Relaxed structures from a DFT study of B on Si's site next to F on O's site in SiO2 (P3221)

They can include metastable forms and reference structures, such as a clean host or a free molecule. Learned potentials proposed many of the starting structures, and made any amorphous part.

A periodic cell (BFO95Si47), relaxed in HSE06:
144
Lattice="-12.4556 4.3147 0 -2.4911 -12.9442 0 7.4733 4.3147 10.9336" pbc="T T T"
Si -6.111 -10.775 0.023
Si -8.66 -6.377 0.044
Si -13.761 -6.414 0.052
O -4.639 -10.704 0.676
O -2.268 -6.107 0.694
O -9.727 -1.792 0.715
O -4.748 -1.801 0.693
O -12.219 2.509 0.699
O -7.223 2.523 0.703
O -12.377 -6.131 0.825
O -7.297 -6.058 0.841
O -2.394 -11.281 1.111
O -9.826 -6.806 1.067
O -4.773 -6.805 1.092
O -2.257 -2.551 1.076
O -12.227 -2.516 1.095
O -7.238 -2.533 1.103
O -9.72 1.811 1.111
O -4.727 1.793 1.132
B -3.721 -11.399 1.413
Si -11.213 -6.57 1.847
Si -1.19 -6.561 1.801
Si -8.654 -2.262 1.822
Si -3.663 -2.245 1.8
Si -11.145 2.057 1.817
Si -6.155 2.067 1.823
Si -6.158 -6.552 1.87
O -1.584 0.698 2.42
O -1.674 -7.926 2.516
O -9.148 -3.619 2.535
O -4.148 -3.586 2.548
O -11.625 0.686 2.513
O -6.65 0.713 2.542
O -11.617 -7.949 2.573
O -6.601 -7.938 2.559
O -1.054 -5.41 2.921
O -8.511 -1.101 2.931
O -3.491 -1.057 2.874
O 1.44 -1.111 2.943
O -6.02 3.235 2.925
O -11.031 -5.409 2.951
O -5.961 -5.427 3.009
F -3.627 -9.501 3.104
Si -0.115 -4.308 3.628
Si -7.599 0.016 3.643
Si -2.523 0.043 3.551
Si -7.568 -8.625 3.65
Si -2.562 -8.51 3.716
Si -10.087 -4.31 3.65
Si -5.073 -4.265 3.679
Si -10.086 4.302 3.666
O -8.503 -7.506 4.332
O -6.054 -3.169 4.332
O -1.054 -3.203 4.324
O -8.563 1.107 4.331
O -3.448 1.145 4.277
O -3.397 -7.352 4.431
O -11.03 -3.208 4.351
O 1.425 1.091 4.36
O -1.606 -0.668 4.681
O -1.654 -9.317 4.756
O -9.154 -5.001 4.771
O 0.806 -5.004 4.754
O -4.133 -4.875 4.841
O -6.683 -0.661 4.784
O -9.163 3.613 4.797
O -4.177 3.617 4.786
Si -1.189 -2.035 5.43
Si -3.663 2.239 5.441
Si -8.655 -6.367 5.461
Si 1.285 -6.365 5.465
Si -6.2 -2.034 5.471
Si -8.679 2.237 5.478
Si 1.306 2.256 5.464
Si -3.631 -6.226 5.557
O -7.243 -6.093 6.184
O -9.752 -1.786 6.175
O -4.787 -1.77 6.189
O 0.217 -1.823 6.189
O -7.248 2.457 6.182
O -2.267 2.529 6.19
O 2.735 2.516 6.155
O -2.25 -5.942 6.331
O -2.293 -2.473 6.522
O -4.75 1.713 6.517
O -4.735 -6.765 6.597
O 0.212 -6.826 6.575
O -7.268 -2.526 6.573
O 2.709 -2.545 6.591
O 0.235 1.822 6.585
O -7.234 6.079 6.56
Si -6.166 -6.54 7.297
Si -8.684 -2.251 7.288
Si 1.291 -2.277 7.303
Si -3.695 -2.24 7.275
Si -6.147 2.008 7.272
Si 3.799 2.028 7.264
Si -1.189 2.068 7.294
Si -1.164 -6.545 7.362
O -1.688 -7.937 7.981
O 3.284 -7.925 8
O -4.169 -3.602 7.996
O 0.836 -3.637 8.035
O -6.616 0.672 8.045
O -1.658 0.693 7.987
O 3.297 0.667 7.958
O -4.125 5.022 7.987
O -5.976 3.199 8.348
O -6.049 -5.391 8.421
O 3.915 -5.4 8.39
O -3.536 -1.099 8.401
O 1.424 -1.111 8.411
O -1.062 3.216 8.418
O 3.941 3.17 8.39
O -0.944 -5.486 8.554
Si 2.362 -8.659 9.1
Si -5.101 -4.292 9.121
Si -7.606 -0.003 9.129
Si -2.578 -0.015 9.104
Si 2.367 0.001 9.094
Si -5.064 4.302 9.08
Si -0.12 4.321 9.114
Si -0.005 -4.353 9.209
O 1.378 -7.601 9.811
O -6.048 -3.204 9.832
O 3.911 -3.189 9.794
O -3.511 1.073 9.836
O 1.436 1.115 9.791
O -6.013 5.393 9.792
O -1.05 5.432 9.814
O -0.943 -3.274 9.945
O -4.153 -4.991 10.225
O -1.62 -0.732 10.183
O 3.31 -0.671 10.217
O -4.137 3.603 10.199
O 0.815 3.628 10.23
O 5.809 3.603 10.21
O 0.997 -5.038 10.279
O -6.749 -0.721 10.29
Si 3.781 -2.042 10.918
Si -3.665 2.249 10.927
Si 6.297 2.232 10.909
Si 1.301 2.257 10.922
Si -1.176 6.589 10.931

A periodic cell (BFO95Si47), relaxed in DD-r2SCAN (41.7% exact exchange):
144
Lattice="-12.2604 4.2471 0 -2.4521 -12.7414 0 7.3562 4.2471 10.7833" pbc="T T T"
Si -6.009 -10.574 0.024
Si -13.532 -6.284 0.041
Si -8.515 -6.249 0.034
O -4.532 -10.507 0.633
O -2.184 -6.007 0.639
O -4.628 -1.771 0.643
O -11.983 2.47 0.649
O -9.534 -1.772 0.663
O -7.067 2.489 0.658
O -12.129 -6.029 0.762
O -7.124 -5.963 0.767
O -2.318 -11.093 1.119
O -9.616 -6.705 1.099
O -4.644 -6.705 1.121
O -11.994 -2.492 1.118
O -7.081 -2.492 1.126
O -2.175 -2.514 1.096
O -9.524 1.781 1.134
O -4.612 1.759 1.155
B -3.644 -11.215 1.38
Si -11.024 -6.494 1.818
Si -6.051 -6.472 1.838
Si -1.166 -6.49 1.773
Si -8.512 -2.253 1.795
Si -3.594 -2.23 1.774
Si -10.963 1.998 1.791
Si -6.052 2.008 1.799
O -1.584 0.659 2.342
O -1.693 -7.851 2.435
O -11.47 0.627 2.437
O -11.469 -7.873 2.489
O -6.536 -7.85 2.481
O -9.03 -3.611 2.459
O -4.109 -3.568 2.477
O -6.577 0.654 2.465
O -1.065 -5.377 2.919
O -8.416 -1.128 2.928
O -3.457 -1.071 2.867
O 1.382 -1.14 2.942
O -5.956 3.137 2.929
O -10.886 -5.373 2.953
O -5.903 -5.377 2.996
F -3.609 -9.414 3.091
Si -2.505 0.052 3.495
Si -7.484 -8.49 3.6
Si -9.958 -4.248 3.599
Si -5.025 -4.201 3.624
Si -0.143 -4.247 3.575
Si -7.515 0.011 3.591
Si -9.961 4.231 3.611
Si -2.567 -8.391 3.651
O -8.405 -7.353 4.239
O -10.886 -3.121 4.249
O -5.989 -3.086 4.239
O -1.066 -3.117 4.221
O -8.457 1.127 4.235
O -3.419 1.171 4.18
O -3.402 -7.217 4.312
O 1.377 1.114 4.262
O -1.597 -0.613 4.643
O -1.66 -9.132 4.723
O -9.033 -4.882 4.742
O 0.768 -4.887 4.725
O -4.096 -4.771 4.799
O -6.608 -0.616 4.751
O -9.045 3.597 4.761
O -4.132 3.606 4.753
Si -1.155 -1.98 5.346
Si -8.51 -6.246 5.389
Si 1.281 -6.246 5.386
Si -6.092 -1.982 5.395
Si -8.53 2.226 5.398
Si -3.591 2.232 5.364
Si 1.297 2.243 5.387
Si -3.567 -6.121 5.465
O -9.545 -1.759 6.04
O -7.085 2.431 6.047
O 2.736 2.482 6.033
O -7.082 -6.001 6.06
O 0.267 -1.794 6.054
O -4.663 -1.739 6.057
O -2.18 2.5 6.062
O -2.16 -5.873 6.173
O -4.611 -6.665 6.544
O 0.268 -6.726 6.528
O -7.103 -2.489 6.527
O 2.72 -2.504 6.539
O -2.206 -2.433 6.467
O -4.627 1.692 6.464
O 0.279 1.791 6.533
O -7.077 5.988 6.514
Si -6.055 -6.466 7.196
Si -1.133 -6.469 7.25
Si 1.284 -2.263 7.197
Si -8.536 -2.241 7.185
Si -3.625 -2.227 7.169
Si -6.041 1.959 7.165
Si -1.158 2.015 7.192
Si 3.747 1.978 7.167
O -1.684 -7.849 7.836
O 3.205 -7.847 7.845
O -4.127 -3.589 7.843
O -1.66 0.643 7.834
O 3.217 0.618 7.814
O -4.079 4.896 7.841
O 0.801 -3.625 7.878
O -6.548 0.621 7.88
O -5.979 -5.35 8.34
O 3.818 -5.359 8.313
O -3.508 -1.123 8.321
O 1.37 -1.132 8.328
O -5.913 3.108 8.273
O -1.071 3.128 8.339
O 3.845 3.083 8.318
O -0.97 -5.428 8.451
Si 2.295 -8.52 8.975
Si -5.049 -4.224 8.991
Si -7.519 -0.002 8.995
Si -2.574 -0.008 8.974
Si 2.296 0.001 8.968
Si -5.016 4.236 8.957
Si -0.146 4.256 8.988
Si -0.045 -4.28 9.068
O 1.337 -7.431 9.644
O 3.822 -3.101 9.619
O -3.497 1.108 9.645
O 1.38 1.136 9.619
O -5.95 5.357 9.61
O -1.06 5.389 9.642
O -0.97 -3.169 9.742
O -5.983 -3.112 9.651
O -4.113 -4.868 10.121
O -1.635 -0.663 10.09
O 3.226 -0.622 10.113
O -4.11 3.594 10.109
O 0.779 3.614 10.126
O 5.693 3.593 10.109
O 0.935 -4.915 10.17
O -6.658 -0.661 10.17
Si 3.733 -1.989 10.766
Si -3.605 2.235 10.775
Si 1.291 2.245 10.771
Si 6.208 2.222 10.756
Si -1.148 6.511 10.781

A periodic cell (BFO95Si47), relaxed in r2SCAN:
144
Lattice="-12.2978 4.2601 0 -2.4596 -12.7802 0 7.3787 4.2601 10.8319" pbc="T T T"
Si -6.024 -10.592 0.025
Si -13.566 -6.291 0.035
Si -8.535 -6.255 0.031
Si -8.526 2.282 -0.001
O -4.524 -10.517 0.62
O -2.163 -6.017 0.622
O -9.537 -1.77 0.643
O -4.615 -1.768 0.623
O -11.991 2.487 0.628
O -7.063 2.51 0.639
O -12.137 -6.037 0.739
O -7.113 -5.971 0.736
O -2.303 -11.136 1.136
O -9.612 -6.738 1.131
O -12.004 -2.516 1.148
O -2.154 -2.534 1.125
O -4.628 -6.744 1.154
O -7.075 -2.507 1.157
O -9.526 1.777 1.165
O -4.603 1.752 1.182
B -3.646 -11.253 1.376
Si -11.05 -6.526 1.826
Si -6.065 -6.503 1.843
Si -1.164 -6.524 1.784
Si -8.533 -2.272 1.805
Si -3.598 -2.248 1.784
Si -10.991 1.995 1.8
Si -6.067 2.002 1.807
O -1.595 0.643 2.333
O -1.706 -7.908 2.427
O -9.062 -3.654 2.448
O -11.51 0.601 2.428
O -6.606 0.623 2.449
O -11.511 -7.928 2.474
O -6.571 -7.901 2.466
O -4.125 -3.609 2.468
O -3.489 -1.091 2.904
O -10.942 -5.411 2.991
O -5.947 -5.411 3.029
O -1.088 -5.415 2.958
O -8.47 -1.151 2.967
O 1.358 -1.159 2.978
O -5.999 3.122 2.97
F -3.634 -9.476 3.131
Si -2.524 0.056 3.509
Si -7.523 -8.517 3.617
Si -9.999 -4.264 3.617
Si -0.155 -4.262 3.594
Si -5.055 -4.216 3.64
Si -7.552 0.009 3.607
Si -10.007 4.246 3.626
Si -2.587 -8.42 3.669
O -8.46 -7.361 4.238
O -10.94 -3.115 4.246
O -6.03 -3.08 4.238
O -1.092 -3.111 4.22
O -8.503 1.15 4.233
O -3.452 1.194 4.177
O -3.445 -7.225 4.301
O 1.359 1.143 4.254
O -1.603 -0.585 4.683
O -1.664 -9.124 4.776
O -9.064 -4.87 4.788
O 0.768 -4.874 4.771
O -4.117 -4.762 4.841
O -6.631 -0.59 4.793
O -9.081 3.638 4.804
O -4.147 3.648 4.796
Si -8.53 -6.257 5.415
Si 1.294 -6.256 5.411
Si -6.102 -1.978 5.419
Si -1.15 -1.974 5.37
Si -8.549 2.247 5.421
Si -3.595 2.253 5.388
Si 1.309 2.262 5.413
Si -3.574 -6.136 5.486
O -9.541 -1.756 6.042
O -7.079 2.459 6.048
O 2.774 2.496 6.041
O -7.073 -6.015 6.062
O 0.301 -1.787 6.054
O -4.645 -1.733 6.057
O -2.157 2.521 6.067
O -2.136 -5.89 6.167
O -2.179 -2.446 6.525
O -4.614 1.691 6.515
O 0.301 -6.759 6.583
O -4.595 -6.701 6.599
O -7.092 -2.503 6.583
O 2.76 -2.52 6.593
O 0.308 1.783 6.586
O -7.069 5.997 6.573
Si -6.065 -6.5 7.228
Si -8.553 -2.259 7.217
Si 1.297 -2.279 7.228
Si -3.627 -2.243 7.201
Si -6.055 1.958 7.196
Si -1.154 2.011 7.225
Si 3.766 1.973 7.205
Si -1.129 -6.5 7.278
O -1.672 0.617 7.845
O 3.226 0.592 7.835
O -1.693 -7.899 7.851
O 3.214 -7.902 7.855
O 0.8 -3.665 7.887
O -4.141 -3.629 7.853
O -6.579 0.596 7.884
O -4.094 4.879 7.856
O -5.956 3.098 8.339
O -6.018 -5.386 8.396
O 3.804 -5.395 8.375
O 1.353 -1.153 8.389
O -3.545 -1.145 8.383
O -1.094 3.119 8.4
O 3.833 3.078 8.382
O -1.001 -5.457 8.503
Si 2.292 -8.544 9.016
Si -5.075 -4.238 9.027
Si -7.554 0 9.032
Si -2.598 -0.005 9.014
Si 2.291 0 9.013
Si -5.045 4.249 9
Si -0.157 4.27 9.03
Si -0.061 -4.29 9.103
O 3.812 -3.092 9.641
O 1.359 1.155 9.643
O -5.993 5.393 9.629
O 1.325 -7.43 9.667
O -6.023 -3.102 9.663
O -3.535 1.137 9.659
O -1.087 5.422 9.666
O -1.001 -3.154 9.751
O -4.132 -4.855 10.189
O 0.926 -4.9 10.236
O -6.677 -0.631 10.232
O -1.653 -0.63 10.163
O 3.227 -0.598 10.188
O -4.132 3.637 10.185
O 5.707 3.632 10.177
O 0.778 3.654 10.195
Si 3.75 -1.988 10.818
Si 6.233 2.239 10.804
Si -3.613 2.252 10.825
Si 1.3 2.262 10.822
